Relaxed structures from a DFT study of interstitial N at the coincidence interface of Pnma NiSi(010) with Ta-terminated WC-type TaN(0001)

They can include metastable forms and reference structures, such as a clean host or a free molecule. Learned potentials proposed many of the starting structures, and made any amorphous part.

A periodic cell (1 N, 48 Ni and 48 Si atoms), relaxed in r2SCAN:
97
Lattice="10.2221 0 0 0 10.034 0 0 0 11.1379" pbc="T T T"
Si 0.992 4.267 0.43
Si 0.992 7.438 0.427
Si 6.071 0.837 0.499
Si 6.032 4.196 0.499
Si 6.033 7.513 0.498
Si 0.942 0.837 0.617
Ni 2.56 2.524 1.112
Ni 7.636 2.597 1.076
Ni 2.59 5.855 1.091
Ni 7.656 5.853 1.103
Ni 7.636 9.111 1.076
Ni 2.56 9.185 1.112
Ni 0.041 2.781 1.705
Ni 0.041 8.922 1.7
Ni 5.104 2.499 1.774
Ni 0.008 5.853 1.781
Ni 5.113 5.854 1.787
Ni 5.104 9.209 1.774
N 10.074 0.833 2.079
Si 8.373 0.838 2.276
Si 3.479 0.837 2.37
Si 3.533 4.191 2.375
Si 8.613 4.22 2.402
Si 3.531 7.519 2.376
Si 8.613 7.487 2.401
Si 6.792 2.543 3.296
Si 1.716 2.59 3.317
Si 1.693 5.855 3.291
Si 6.782 5.854 3.313
Si 1.709 9.121 3.317
Si 6.793 9.166 3.296
Ni 5.195 0.837 3.869
Ni 0.09 4.192 3.92
Ni 5.2 4.173 3.897
Ni 0.09 7.516 3.919
Ni 5.2 7.537 3.897
Ni 0.135 0.849 3.991
Ni 7.781 0.838 4.524
Ni 2.634 0.837 4.551
Ni 2.665 4.222 4.591
Ni 7.746 4.188 4.585
Ni 2.663 7.488 4.591
Ni 7.748 7.522 4.584
Si 4.234 2.498 5.157
Si 9.36 2.525 5.183
Si 4.276 5.856 5.163
Si 9.354 5.854 5.177
Si 4.235 9.21 5.157
Si 9.363 9.189 5.177
Si 0.961 0.839 6.12
Si 6.083 0.837 6.054
Si 0.968 4.188 6.099
Si 6.068 4.165 6.1
Si 0.966 7.522 6.098
Si 6.069 7.545 6.099
Ni 2.56 2.501 6.679
Ni 7.678 2.493 6.681
Ni 2.577 5.856 6.664
Ni 7.657 5.854 6.664
Ni 2.56 9.209 6.678
Ni 7.68 9.217 6.679
Ni 5.113 5.855 7.344
Ni 0.008 2.518 7.378
Ni 5.123 2.482 7.352
Ni 0.005 5.854 7.351
Ni 0.008 9.192 7.375
Ni 5.124 9.227 7.352
Si 3.527 4.171 7.918
Si 8.612 4.19 7.929
Si 3.528 7.54 7.917
Si 8.612 7.519 7.927
Si 3.503 0.837 7.966
Si 8.649 0.838 7.975
Si 1.714 5.854 8.83
Si 6.779 5.854 8.846
Si 1.689 2.51 8.884
Si 6.808 2.496 8.879
Si 1.688 9.198 8.883
Si 6.809 9.211 8.877
Ni 0.091 4.218 9.408
Ni 5.195 4.168 9.442
Ni 0.091 7.491 9.406
Ni 5.195 7.541 9.442
Ni 0.078 0.839 9.55
Ni 5.204 0.837 9.456
Ni 2.673 4.194 10.109
Ni 7.726 4.207 10.119
Ni 2.673 7.514 10.108
Ni 7.726 7.501 10.118
Ni 2.608 0.837 10.164
Ni 7.787 0.837 10.176
Si 4.235 2.5 10.72
Si 9.34 2.591 10.691
Si 4.264 5.854 10.705
Si 9.335 5.854 10.708
Si 9.34 9.118 10.689
Si 4.234 9.209 10.72

A periodic cell (1 N, 48 Ni and 48 Si atoms), relaxed in r2SCAN:
97
Lattice="10.2221 0 0 0 10.034 0 0 0 11.1379" pbc="T T T"
Si 9.26 9.338 0.23
Si 4.269 2.618 0.286
Si 9.334 2.66 0.303
Si 4.27 6.023 0.285
Si 9.335 5.983 0.304
Ni 1.257 9.338 0.393
Si 3.756 9.338 0.402
Si 6.113 0.965 1.249
Si 0.995 4.321 1.195
Si 6.029 4.32 1.235
Si 6.112 7.678 1.249
Si 0.953 1.2 1.303
Si 0.954 7.443 1.306
Ni 2.604 2.635 1.839
Ni 7.644 2.676 1.81
Ni 2.605 6.007 1.838
Ni 7.642 5.966 1.81
Ni 7.731 9.337 1.841
N 3.546 9.337 2.19
Ni 5.109 2.608 2.494
Ni 10.194 2.766 2.536
Ni 10.193 5.876 2.537
Ni 5.11 6.032 2.493
Ni 10.209 9.339 2.525
Ni 5.417 9.339 2.598
Si 3.531 0.904 3.053
Si 8.643 1.017 3.071
Si 3.539 4.321 3.09
Si 8.555 4.321 3.121
Si 8.642 7.625 3.072
Si 3.532 7.737 3.053
Si 6.79 2.636 4.011
Si 1.701 2.68 4.007
Si 1.701 5.961 4.007
Si 6.79 6.005 4.01
Si 6.925 9.337 4.122
Si 1.465 9.337 4.176
Ni 5.21 0.978 4.61
Ni 0.069 1.07 4.598
Ni 0.067 4.321 4.607
Ni 5.205 4.321 4.596
Ni 0.069 7.572 4.598
Ni 5.21 7.664 4.609
Ni 2.641 0.95 5.211
Ni 2.641 7.69 5.211
Ni 7.772 1.011 5.304
Ni 2.657 4.32 5.283
Ni 7.725 4.322 5.292
Ni 7.772 7.63 5.304
Si 4.256 2.643 5.848
Si 4.256 5.998 5.847
Si 9.358 9.338 5.828
Si 9.331 2.685 5.895
Si 9.332 5.958 5.894
Si 4.277 9.337 5.853
Si 0.957 0.99 6.772
Si 6.071 0.977 6.799
Si 0.962 4.32 6.781
Si 6.048 4.32 6.804
Si 0.957 7.652 6.771
Si 6.071 7.665 6.798
Ni 2.567 2.648 7.331
Ni 2.568 5.992 7.33
Ni 2.566 9.339 7.322
Ni 7.646 2.657 7.398
Ni 7.646 5.984 7.397
Ni 7.674 9.338 7.381
Ni 10.204 2.662 8.047
Ni 10.204 5.98 8.046
Ni 10.211 9.338 8.017
Ni 5.106 2.633 8.057
Ni 5.107 6.009 8.057
Ni 5.106 9.336 8.064
Si 3.518 0.993 8.628
Si 8.612 0.983 8.646
Si 3.536 4.321 8.612
Si 3.517 7.648 8.627
Si 8.613 7.659 8.646
Si 8.589 4.322 8.665
Si 1.716 9.338 9.428
Si 1.674 2.722 9.499
Si 1.674 5.919 9.497
Si 6.743 2.628 9.6
Si 6.743 6.013 9.598
Si 6.811 9.338 9.572
Ni 0.066 1.026 10.13
Ni 0.066 7.617 10.13
Ni 0.059 4.321 10.154
Ni 5.191 4.321 10.168
Ni 5.139 0.817 10.266
Ni 5.138 7.825 10.265
Ni 7.736 0.998 10.845
Ni 2.632 1.152 10.759
Ni 2.662 4.321 10.834
Ni 2.632 7.489 10.758
Ni 7.736 7.643 10.846
Ni 7.727 4.322 10.853

A periodic cell (48 Ni and 48 Si atoms), relaxed in r2SCAN:
96
Lattice="10.2221 0 0 0 10.034 0 0 0 11.1379" pbc="T T T"
Si 4.273 2.646 0.296
Si 9.333 2.651 0.311
Si 4.274 5.995 0.296
Si 9.333 5.992 0.31
Si 9.295 9.338 0.28
Ni 1.338 9.338 0.449
Si 3.987 9.337 0.43
Si 6.035 0.969 1.231
Si 0.982 4.321 1.206
Si 6.064 4.321 1.228
Si 6.035 7.672 1.231
Si 0.983 1.192 1.34
Si 0.985 7.45 1.343
Ni 7.645 2.647 1.818
Ni 7.644 5.996 1.818
Ni 7.65 9.338 1.82
Ni 2.605 2.661 1.852
Ni 2.605 5.981 1.851
Ni 5.115 2.662 2.503
Ni 10.196 2.749 2.546
Ni 10.196 5.893 2.546
Ni 5.115 5.978 2.503
Ni 5.106 9.338 2.488
Ni 10.179 9.338 2.516
Si 3.498 0.9 3.041
Si 3.498 7.743 3.039
Si 8.626 0.984 3.075
Si 3.524 4.321 3.129
Si 8.555 4.321 3.111
Si 8.625 7.659 3.076
Si 1.704 9.338 3.901
Si 6.787 2.632 4.018
Si 1.693 2.668 4.039
Si 1.693 5.973 4.038
Si 6.788 6.01 4.018
Si 6.789 9.337 4.013
Ni 0.086 0.99 4.582
Ni 5.182 0.967 4.584
Ni 0.058 4.321 4.615
Ni 5.21 4.322 4.614
Ni 0.087 7.653 4.581
Ni 5.18 7.675 4.584
Ni 2.634 0.96 5.266
Ni 7.749 0.966 5.277
Ni 2.646 4.321 5.307
Ni 7.734 4.321 5.29
Ni 2.633 7.681 5.265
Ni 7.749 7.676 5.277
Si 4.234 2.633 5.841
Si 4.235 6.008 5.843
Si 9.358 9.338 5.844
Si 9.336 2.643 5.863
Si 9.336 5.999 5.863
Si 4.251 9.338 5.865
Si 0.952 0.979 6.769
Si 6.068 0.966 6.786
Si 0.947 4.321 6.789
Si 6.058 4.321 6.803
Si 0.952 7.663 6.769
Si 6.067 7.675 6.786
Ni 7.66 2.64 7.386
Ni 2.56 2.657 7.358
Ni 2.559 5.985 7.357
Ni 7.66 6.002 7.386
Ni 2.563 9.338 7.353
Ni 7.676 9.338 7.384
Ni 5.114 2.633 8.047
Ni 10.21 2.649 8.047
Ni 5.114 6.008 8.047
Ni 10.211 5.992 8.047
Ni 10.218 9.338 8.038
Ni 5.109 9.338 8.059
Si 3.516 0.995 8.633
Si 3.53 4.321 8.626
Si 8.604 4.321 8.648
Si 3.516 7.647 8.633
Si 8.623 0.974 8.664
Si 8.624 7.669 8.664
Si 1.678 2.697 9.527
Si 1.677 5.944 9.527
Si 1.729 9.337 9.46
Si 6.768 2.629 9.586
Si 6.768 6.012 9.587
Si 6.795 9.338 9.573
Ni 5.175 0.904 10.192
Ni 0.079 1.009 10.16
Ni 0.063 4.321 10.163
Ni 5.201 4.321 10.16
Ni 0.079 7.634 10.161
Ni 5.176 7.738 10.192
Ni 2.672 1.125 10.796
Ni 2.657 4.321 10.843
Ni 7.739 4.321 10.844
Ni 2.671 7.515 10.796
Ni 7.733 0.975 10.862
Ni 7.734 7.667 10.862

A periodic cell (1 N, 48 Ni and 48 Si atoms), relaxed in r2SCAN:
97
Lattice="10.2221 0 0 0 10.034 0 0 0 11.1379" pbc="T T T"
Si 6.222 0.731 0.077
Si 1.09 0.842 0.125
Si 1.053 4.173 0.122
Si 1.089 7.504 0.126
Si 6.221 7.598 0.067
N 5.404 9.179 0.08
Si 6.188 4.17 0.162
Ni 2.679 2.537 0.697
Ni 7.785 2.468 0.721
Ni 2.68 5.811 0.699
Ni 7.785 5.88 0.721
Ni 7.989 9.191 0.722
Ni 2.605 9.188 0.759
Ni 5.256 2.419 1.377
Ni 0.107 2.495 1.395
Ni 0.107 5.849 1.396
Ni 5.255 5.917 1.377
Ni 0.174 9.191 1.394
Ni 4.906 9.199 1.898
Si 8.758 0.813 2.007
Si 3.559 0.925 2.041
Si 3.677 4.172 1.962
Si 8.726 4.173 1.955
Si 3.566 7.424 2.041
Si 8.758 7.534 2.007
Si 1.782 2.518 2.908
Si 6.923 2.482 2.916
Si 1.783 5.829 2.909
Si 6.921 5.863 2.917
Si 1.817 9.189 2.948
Si 6.915 9.191 2.871
Ni 0.206 0.826 3.514
Ni 0.183 4.173 3.482
Ni 5.328 4.172 3.475
Ni 0.205 7.519 3.514
Ni 5.298 0.909 3.575
Ni 5.3 7.44 3.571
Ni 7.863 0.812 4.195
Ni 2.742 0.864 4.213
Ni 2.746 4.173 4.165
Ni 7.874 4.173 4.156
Ni 2.744 7.483 4.212
Ni 7.863 7.534 4.194
Si 4.354 9.19 4.717
Si 9.463 2.498 4.759
Si 4.356 2.552 4.795
Si 4.356 5.795 4.791
Si 9.464 5.848 4.758
Si 9.47 9.189 4.773
Si 1.063 0.838 5.712
Si 6.175 0.844 5.718
Si 1.054 4.173 5.672
Si 6.209 4.172 5.671
Si 1.065 7.507 5.711
Si 6.174 7.502 5.717
Ni 2.655 2.532 6.275
Ni 7.795 2.5 6.277
Ni 2.656 5.811 6.273
Ni 7.794 5.846 6.276
Ni 2.686 9.191 6.274
Ni 7.779 9.19 6.279
Ni 0.111 2.514 6.96
Ni 5.24 2.551 6.954
Ni 0.11 5.831 6.959
Ni 5.239 5.792 6.951
Ni 0.124 9.189 6.959
Ni 5.222 9.189 6.954
Si 8.749 0.827 7.534
Si 3.623 0.86 7.497
Si 3.622 7.484 7.495
Si 8.75 7.518 7.533
Si 3.627 4.172 7.571
Si 8.736 4.173 7.55
Si 1.796 2.538 8.46
Si 6.933 2.519 8.467
Si 1.795 5.806 8.457
Si 6.932 5.824 8.464
Si 1.795 9.188 8.473
Si 6.913 9.19 8.458
Ni 0.219 0.844 9.049
Ni 5.312 0.914 8.962
Ni 5.312 7.43 8.956
Ni 0.219 7.501 9.049
Ni 0.187 4.171 9.073
Ni 5.321 4.171 9.086
Ni 7.888 0.825 9.717
Ni 2.756 0.888 9.725
Ni 2.754 7.453 9.724
Ni 7.89 7.518 9.714
Ni 2.765 4.174 9.762
Ni 7.864 4.173 9.766
Si 4.154 9.186 9.997
Si 9.469 2.491 10.339
Si 9.47 5.852 10.34
Si 9.535 9.19 10.292
Si 4.396 2.482 10.352
Si 4.397 5.862 10.351

A periodic cell (1 N, 48 Ni and 48 Si atoms), relaxed in r2SCAN:
97
Lattice="10.2221 0 0 0 10.034 0 0 0 11.1379" pbc="T T T"
Si 5.986 0.805 0.493
Si 6.011 4.139 0.537
Si 0.889 4.18 0.525
Si 0.89 7.487 0.507
Si 6.001 7.512 0.514
Si 0.881 0.771 0.585
Ni 2.486 2.483 1.102
Ni 7.606 2.455 1.099
Ni 2.502 5.838 1.058
Ni 7.592 5.834 1.105
Ni 2.496 9.134 1.125
Ni 7.586 9.18 1.118
Ni 5.043 2.461 1.781
Ni 10.171 2.494 1.776
Ni 5.066 5.84 1.773
Ni 10.134 5.838 1.774
Ni 10.161 9.133 1.82
Ni 5.051 9.177 1.784
Si 8.538 4.148 2.348
Si 3.466 4.178 2.319
Si 3.428 0.799 2.367
Si 8.589 0.808 2.385
Si 3.46 7.486 2.37
Si 8.546 7.504 2.379
Si 1.606 5.866 3.231
Si 1.631 2.514 3.31
Si 6.734 2.473 3.287
Si 6.744 5.845 3.3
Si 1.641 9.165 3.322
Si 6.748 9.184 3.302
Ni 0.003 4.171 3.837
Ni 5.164 4.187 3.842
Ni 0.037 0.819 3.914
Ni 5.138 0.782 3.859
Ni 0.014 7.519 3.889
Ni 5.141 7.522 3.883
Ni 2.604 4.276 4.445
Ni 2.56 0.839 4.567
Ni 7.716 0.828 4.573
Ni 7.692 4.144 4.554
Ni 2.585 7.456 4.559
Ni 7.687 7.518 4.572
Si 4.261 2.499 5.048
Si 9.263 5.843 5.127
Si 4.141 9.18 5.141
Si 9.316 2.486 5.174
Si 4.231 5.838 5.152
Si 9.3 9.186 5.169
Si 0.848 4.244 5.963
Si 6.008 0.803 6.057
Si 6.013 4.154 6.081
Si 0.903 7.471 6.071
Si 6.009 7.537 6.081
Si 1.012 0.832 6.241
Ni 2.66 2.946 6.415
Ni 2.511 5.769 6.647
Ni 7.587 2.468 6.67
Ni 7.608 5.833 6.67
Ni 2.504 9.098 6.671
Ni 7.607 9.183 6.66
Ni 5.047 2.447 7.329
Ni 10.142 5.828 7.341
Ni 5.019 9.198 7.336
Ni 10.091 2.618 7.36
Ni 5.095 5.859 7.354
Ni 10.175 9.136 7.357
N 1.808 1.819 7.607
Si 3.333 0.828 7.925
Si 8.591 0.794 7.942
Si 3.458 7.457 7.936
Si 8.542 7.508 7.938
Si 3.547 4.23 7.975
Si 8.516 4.168 7.951
Si 1.613 5.813 8.841
Si 6.714 9.194 8.846
Si 6.734 2.45 8.854
Si 6.741 5.826 8.889
Si 1.628 9.108 8.889
Si 1.431 2.433 9.225
Ni 5.066 0.817 9.433
Ni 5.137 7.517 9.449
Ni 10.195 0.683 9.548
Ni 5.161 4.139 9.481
Ni 10.219 4.192 9.467
Ni 0.005 7.484 9.454
Ni 7.677 0.792 10.142
Ni 7.683 4.13 10.144
Ni 2.58 4.161 10.121
Ni 2.581 7.457 10.136
Ni 7.668 7.515 10.132
Ni 2.559 0.726 10.22
Si 4.157 2.467 10.723
Si 9.281 2.458 10.714
Si 4.209 5.829 10.72
Si 9.259 5.839 10.734
Si 4.177 9.151 10.737
Si 9.266 9.108 10.789

A periodic cell (1 N, 48 Ni and 48 Si atoms), relaxed in r2SCAN:
97
Lattice="10.2221 0 0 0 10.034 0 0 0 11.1379" pbc="T T T"
Si 0.885 0.821 0.426
Si 0.95 4.168 0.439
Si 6.057 4.163 0.441
Si 5.997 7.497 0.426
Si 6.069 0.823 0.452
Si 0.888 7.527 0.504
Ni 2.521 2.458 1.004
Ni 7.647 2.497 1.007
Ni 2.524 5.847 1.041
Ni 7.634 5.864 1.017
Ni 7.639 9.151 1.021
Ni 2.512 9.265 1.108
Ni 5.098 2.494 1.689
Ni 10.177 2.5 1.683
Ni 5.081 5.818 1.735
Ni 10.202 5.823 1.725
Ni 5.1 9.188 1.737
Ni 10.177 9.199 1.73
Si 8.58 0.819 2.272
Si 3.493 0.854 2.327
Si 3.47 4.132 2.272
Si 8.588 4.176 2.271
Si 3.48 7.529 2.284
Si 8.604 7.503 2.309
Si 1.63 2.472 3.18
Si 6.789 2.492 3.199
Si 1.673 5.818 3.243
Si 6.773 5.833 3.217
Si 6.786 9.17 3.229
Si 1.651 9.203 3.254
Ni 0.031 0.821 3.797
Ni 5.197 0.842 3.789
Ni 5.181 4.121 3.771
Ni 0.045 4.164 3.794
Ni 0.072 7.499 3.813
Ni 5.158 7.512 3.815
Ni 2.603 4.082 4.439
Ni 7.733 0.821 4.475
Ni 2.595 0.861 4.491
Ni 7.741 4.164 4.47
Ni 2.627 7.513 4.501
Ni 7.723 7.492 4.493
Si 4.227 5.777 4.992
Si 4.214 9.235 5.021
Si 4.227 2.479 5.081
Si 9.313 2.495 5.064
Si 9.338 5.834 5.086
Si 9.312 9.166 5.061
Si 0.868 0.846 5.979
Si 6.064 0.831 5.984
Si 0.903 4.111 5.969
Si 6.064 4.115 5.951
Si 0.948 7.499 6.005
Si 6.047 7.486 6.013
Ni 2.516 5.667 6.419
Ni 2.503 9.313 6.533
Ni 2.525 2.44 6.59
Ni 7.654 2.498 6.598
Ni 7.651 5.828 6.586
Ni 7.635 9.158 6.588
Ni 5.11 5.721 7.203
Si 3.603 7.504 7.202
Ni 5.095 9.215 7.24
Ni 5.105 2.484 7.274
Ni 10.181 2.502 7.281
Ni 0.033 5.842 7.282
Ni 10.178 9.16 7.251
Si 8.575 0.802 7.847
Si 3.478 4.1 7.84
Si 3.499 0.815 7.895
Si 8.61 4.185 7.873
Si 8.588 7.488 7.885
Si 1.801 5.833 8.737
Si 1.594 9.264 8.743
Si 1.645 2.466 8.799
Si 6.789 2.499 8.798
Si 6.738 5.831 8.78
N 3.129 7.013 8.774
Si 6.735 9.144 8.79
Ni 0.014 0.838 9.369
Ni 5.189 0.823 9.378
Ni 5.16 4.146 9.374
Ni 0.082 4.207 9.386
Ni 0.075 7.473 9.388
Ni 5.004 7.463 9.399
Ni 7.717 0.795 10.047
Ni 2.601 0.777 10.077
Ni 2.612 4.136 10.053
Ni 7.727 4.186 10.06
Ni 7.698 7.497 10.056
Ni 2.532 7.899 10.248
Si 4.207 2.473 10.641
Si 9.314 2.521 10.621
Si 9.323 9.16 10.637
Si 4.212 5.763 10.714
Si 9.329 5.849 10.665
Si 4.263 9.267 10.74

A periodic cell (48 Ni and 48 Si atoms), relaxed in r2SCAN:
96
Lattice="10.2221 0 0 0 10.034 0 0 0 11.1379" pbc="T T T"
Si 0.928 0.818 0.426
Si 6.039 0.818 0.426
Si 0.928 4.163 0.426
Si 6.039 4.163 0.426
Si 0.928 7.508 0.426
Si 6.039 7.507 0.426
Ni 2.53 2.491 1.014
Ni 7.641 2.491 1.014
Ni 2.53 5.835 1.014
Ni 7.641 5.836 1.014
Ni 2.53 9.18 1.014
Ni 7.641 9.18 1.014
Ni 5.086 2.49 1.695
Ni 10.197 2.49 1.695
Ni 5.086 5.835 1.695
Ni 10.197 5.835 1.695
Ni 5.086 9.179 1.695
Ni 10.197 9.179 1.695
Si 3.483 0.818 2.283
Si 8.594 0.818 2.283
Si 3.483 4.163 2.283
Si 8.594 4.163 2.283
Si 3.483 7.508 2.283
Si 8.594 7.508 2.283
Si 1.656 2.49 3.211
Si 6.767 2.49 3.211
Si 1.656 5.835 3.211
Si 6.767 5.835 3.211
Si 1.656 9.18 3.211
Si 6.767 9.18 3.211
Ni 0.053 0.819 3.798
Ni 5.164 0.819 3.798
Ni 0.053 4.163 3.798
Ni 5.164 4.163 3.798
Ni 0.053 7.508 3.799
Ni 5.164 7.508 3.799
Ni 2.609 0.818 4.479
Ni 7.72 0.818 4.479
Ni 2.609 4.162 4.479
Ni 7.72 4.163 4.479
Ni 2.609 7.507 4.479
Ni 7.72 7.507 4.479
Si 4.212 2.49 5.067
Si 9.323 2.491 5.067
Si 4.212 5.835 5.067
Si 9.323 5.835 5.067
Si 4.212 9.18 5.067
Si 9.323 9.18 5.067
Si 0.928 0.818 5.995
Si 6.039 0.818 5.995
Si 0.928 4.163 5.995
Si 6.039 4.163 5.995
Si 0.928 7.507 5.995
Si 6.039 7.507 5.995
Ni 2.53 2.491 6.583
Ni 7.641 2.491 6.583
Ni 2.53 5.835 6.583
Ni 7.641 5.835 6.583
Ni 2.53 9.18 6.583
Ni 7.641 9.18 6.583
Ni 5.086 2.49 7.264
Ni 10.197 2.49 7.264
Ni 5.086 5.835 7.264
Ni 10.197 5.835 7.264
Ni 5.086 9.179 7.264
Ni 10.197 9.179 7.264
Si 3.483 0.818 7.851
Si 8.595 0.818 7.851
Si 3.483 4.163 7.851
Si 8.594 4.163 7.851
Si 3.483 7.508 7.851
Si 8.595 7.508 7.851
Si 1.656 2.49 8.78
Si 6.767 2.49 8.78
Si 1.656 5.835 8.779
Si 6.767 5.835 8.78
Si 1.656 9.18 8.78
Si 6.767 9.18 8.78
Ni 0.053 0.819 9.367
Ni 5.165 0.819 9.367
Ni 0.053 4.163 9.367
Ni 5.165 4.163 9.367
Ni 0.054 7.508 9.367
Ni 5.165 7.508 9.367
Ni 2.609 0.818 10.048
Ni 7.721 0.818 10.048
Ni 2.61 4.163 10.048
Ni 7.721 4.163 10.048
Ni 2.61 7.507 10.048
Ni 7.721 7.507 10.048
Si 4.212 2.491 10.636
Si 9.323 2.491 10.636
Si 4.212 5.835 10.636
Si 9.323 5.835 10.636
Si 4.212 9.18 10.636
Si 9.323 9.18 10.636
